Relaxed surfaces of KCu3O4 (Cmmm)

Miller indices refer to the conventional cell with roughly a = 5.4 Å, b = 10.8 Å, c = 4.2 Å. A slab's termination, or an adsorbate's site, needn't be the most stable one. Unless it was free, the lattice is the bulk crystal's, which may come from another functional.

A (001) slab (18 Cu, 6 K and 24 O atoms), relaxed in r2SCAN:
48
Lattice="5.4293 0 0 0 10.7783 0 0 0 27.5244" pbc="T T F"
K 0 0 7.944
O 1.449 1.44 9.628
O 3.98 1.44 9.628
O 1.449 9.338 9.628
O 3.98 9.338 9.628
Cu 2.715 0 9.735
Cu 2.715 2.828 9.722
Cu 2.715 7.95 9.722
Cu 0 2.605 9.835
Cu 0 5.389 9.813
Cu 0 8.173 9.835
O 1.252 3.954 9.926
O 4.177 3.954 9.926
O 1.252 6.825 9.926
O 4.177 6.825 9.926
K 0 0 11.78
K 2.715 5.389 11.773
Cu 2.715 0 13.762
O 1.448 1.429 13.762
O 3.982 1.429 13.762
Cu 0 2.601 13.762
Cu 2.715 2.796 13.762
O 1.263 3.958 13.762
O 4.166 3.958 13.762
Cu 0 5.389 13.762
O 1.263 6.82 13.762
O 4.166 6.82 13.762
Cu 2.715 7.982 13.762
Cu 0 8.177 13.762
O 1.448 9.349 13.762
O 3.982 9.349 13.762
K 0 0 15.745
K 2.715 5.389 15.751
O 1.252 3.954 17.598
O 4.177 3.954 17.598
O 1.252 6.825 17.598
O 4.177 6.825 17.598
Cu 0 2.605 17.69
Cu 0 5.389 17.711
Cu 0 8.173 17.69
Cu 2.715 0 17.789
Cu 2.715 2.828 17.803
Cu 2.715 7.95 17.803
O 1.449 1.44 17.896
O 3.98 1.44 17.896
O 1.449 9.338 17.896
O 3.98 9.338 17.896
K 0 0 19.58

A (001) slab with H added as an adsorbate (36 Cu, 1 H, 12 K and 48 O atoms, net moment 1 μB), relaxed in r2SCAN with the first 62 atoms held:
97
Lattice="-10.8586 0 0 -5.4293 -10.7783 0 0 0 27.5244" pbc="T T F"
K -5.429 0 6.694
K 0 0 6.694
O -14.839 -9.338 8.378
O -12.308 -9.338 8.378
O -9.409 -9.338 8.378
O -6.878 -9.338 8.378
O -9.409 -1.44 8.378
O -6.878 -1.44 8.378
O -3.98 -1.44 8.378
O -1.449 -1.44 8.378
Cu -13.573 -7.95 8.472
Cu -8.144 -7.95 8.472
Cu -8.144 -2.828 8.472
Cu -2.715 -2.828 8.472
Cu -8.144 0 8.485
Cu -2.715 0 8.485
Cu -10.859 -8.173 8.585
Cu -5.429 -8.173 8.585
Cu -10.859 -5.389 8.563
Cu -5.429 -5.389 8.563
Cu -10.859 -2.605 8.585
Cu -5.429 -2.605 8.585
O -12.111 -6.825 8.676
O -9.606 -6.825 8.676
O -6.682 -6.825 8.676
O -4.177 -6.825 8.676
O -12.111 -3.954 8.676
O -9.606 -3.954 8.676
O -6.682 -3.954 8.676
O -4.177 -3.954 8.676
K -8.144 -5.389 10.523
K -2.715 -5.389 10.523
K -5.429 0 10.53
K 0 0 10.53
O -14.84 -9.349 12.512
O -12.306 -9.349 12.512
O -9.411 -9.349 12.512
O -6.877 -9.349 12.512
Cu -10.859 -8.177 12.512
Cu -5.429 -8.177 12.512
Cu -13.573 -7.982 12.512
Cu -8.144 -7.982 12.512
O -12.122 -6.82 12.512
O -9.595 -6.82 12.512
O -6.692 -6.82 12.512
O -4.166 -6.82 12.512
Cu -10.859 -5.389 12.512
Cu -5.429 -5.389 12.512
O -12.122 -3.958 12.512
O -9.595 -3.958 12.512
O -6.692 -3.958 12.512
O -4.166 -3.958 12.512
Cu -8.144 -2.796 12.512
Cu -2.715 -2.796 12.512
Cu -10.859 -2.601 12.512
Cu -5.429 -2.601 12.512
O -9.411 -1.429 12.512
O -6.877 -1.429 12.512
O -3.982 -1.429 12.512
O -1.448 -1.429 12.512
Cu -8.144 0 12.512
Cu -2.715 0 12.512
K -8.167 -5.378 14.477
K -2.702 -5.352 14.497
K -10.855 -0.003 14.544
K -5.421 -0.046 14.497
O -12.08 -6.87 16.204
O -9.536 -6.879 16.248
Cu -10.825 -8.217 16.319
O -6.68 -6.891 16.285
O -9.682 -3.967 16.316
O -6.767 -3.932 16.344
Cu -10.848 -5.456 16.409
Cu -5.57 -5.388 16.414
O -12.149 -4.015 16.445
O -4.29 -3.969 16.368
O -12.214 -9.475 16.468
Cu -13.483 -8.066 16.513
Cu -8.111 -8.025 16.468
Cu -10.928 -2.658 16.517
Cu -5.502 -2.617 16.504
O -9.362 -9.378 16.569
O -6.876 -9.408 16.615
Cu -5.397 -8.204 16.6
Cu -8.237 -2.824 16.592
Cu -2.726 -0.084 16.58
Cu -8.162 -0.042 16.579
O -4.036 -6.67 16.667
Cu -2.786 -2.872 16.656
O -9.53 -1.446 16.704
O -14.814 -9.371 16.791
O -6.932 -1.481 16.825
O -4.079 -1.455 16.754
O -1.479 -1.503 16.866
H -3.68 -6.21 17.439
K -10.874 -10.714 18.339
K -0.016 -0.034 18.409

A (001) slab (36 Cu, 12 K and 48 O atoms), relaxed in r2SCAN with the first 62 atoms held:
96
Lattice="-10.8586 0 0 -5.4293 -10.7783 0 0 0 27.5244" pbc="T T F"
K -5.429 0 6.694
K 0 0 6.694
O -14.839 -9.338 8.378
O -12.308 -9.338 8.378
O -9.409 -9.338 8.378
O -6.878 -9.338 8.378
O -9.409 -1.44 8.378
O -6.878 -1.44 8.378
O -3.98 -1.44 8.378
O -1.449 -1.44 8.378
Cu -13.573 -7.95 8.472
Cu -8.144 -7.95 8.472
Cu -8.144 -2.828 8.472
Cu -2.715 -2.828 8.472
Cu -8.144 0 8.485
Cu -2.715 0 8.485
Cu -10.859 -8.173 8.585
Cu -5.429 -8.173 8.585
Cu -10.859 -5.389 8.563
Cu -5.429 -5.389 8.563
Cu -10.859 -2.605 8.585
Cu -5.429 -2.605 8.585
O -12.111 -6.825 8.676
O -9.606 -6.825 8.676
O -6.682 -6.825 8.676
O -4.177 -6.825 8.676
O -12.111 -3.954 8.676
O -9.606 -3.954 8.676
O -6.682 -3.954 8.676
O -4.177 -3.954 8.676
K -8.144 -5.389 10.523
K -2.715 -5.389 10.523
K -5.429 0 10.53
K 0 0 10.53
O -14.84 -9.349 12.512
O -12.306 -9.349 12.512
O -9.411 -9.349 12.512
O -6.877 -9.349 12.512
Cu -10.859 -8.177 12.512
Cu -5.429 -8.177 12.512
Cu -13.573 -7.982 12.512
Cu -8.144 -7.982 12.512
O -12.122 -6.82 12.512
O -9.595 -6.82 12.512
O -6.692 -6.82 12.512
O -4.166 -6.82 12.512
Cu -10.859 -5.389 12.512
Cu -5.429 -5.389 12.512
O -12.122 -3.958 12.512
O -9.595 -3.958 12.512
O -6.692 -3.958 12.512
O -4.166 -3.958 12.512
Cu -8.144 -2.796 12.512
Cu -2.715 -2.796 12.512
Cu -10.859 -2.601 12.512
Cu -5.429 -2.601 12.512
O -9.411 -1.429 12.512
O -6.877 -1.429 12.512
O -3.982 -1.429 12.512
O -1.448 -1.429 12.512
Cu -8.144 0 12.512
Cu -2.715 0 12.512
K -8.142 -5.371 14.507
K -2.716 -5.37 14.506
K -10.856 -0.021 14.507
K -5.43 -0.024 14.506
O -12.127 -6.842 16.296
O -9.589 -6.844 16.295
O -6.697 -6.843 16.303
O -4.16 -6.843 16.301
Cu -10.859 -8.19 16.404
Cu -5.429 -8.19 16.409
O -12.094 -3.973 16.402
O -9.618 -3.974 16.407
O -6.666 -3.97 16.401
O -4.189 -3.972 16.411
Cu -13.572 -7.971 16.527
Cu -8.144 -7.971 16.527
Cu -10.857 -5.422 16.468
Cu -5.428 -5.42 16.474
Cu -10.856 -2.624 16.488
Cu -5.427 -2.623 16.494
O -14.823 -9.349 16.629
O -12.323 -9.35 16.629
O -9.393 -9.349 16.626
O -6.894 -9.349 16.628
Cu -8.142 -2.846 16.607
Cu -2.711 -2.845 16.602
Cu -8.143 -0.033 16.56
Cu -2.714 -0.033 16.552
O -9.424 -1.453 16.707
O -6.859 -1.453 16.709
O -3.994 -1.453 16.708
O -1.429 -1.451 16.69
K -10.857 -10.754 18.348
K -5.43 -10.759 18.344
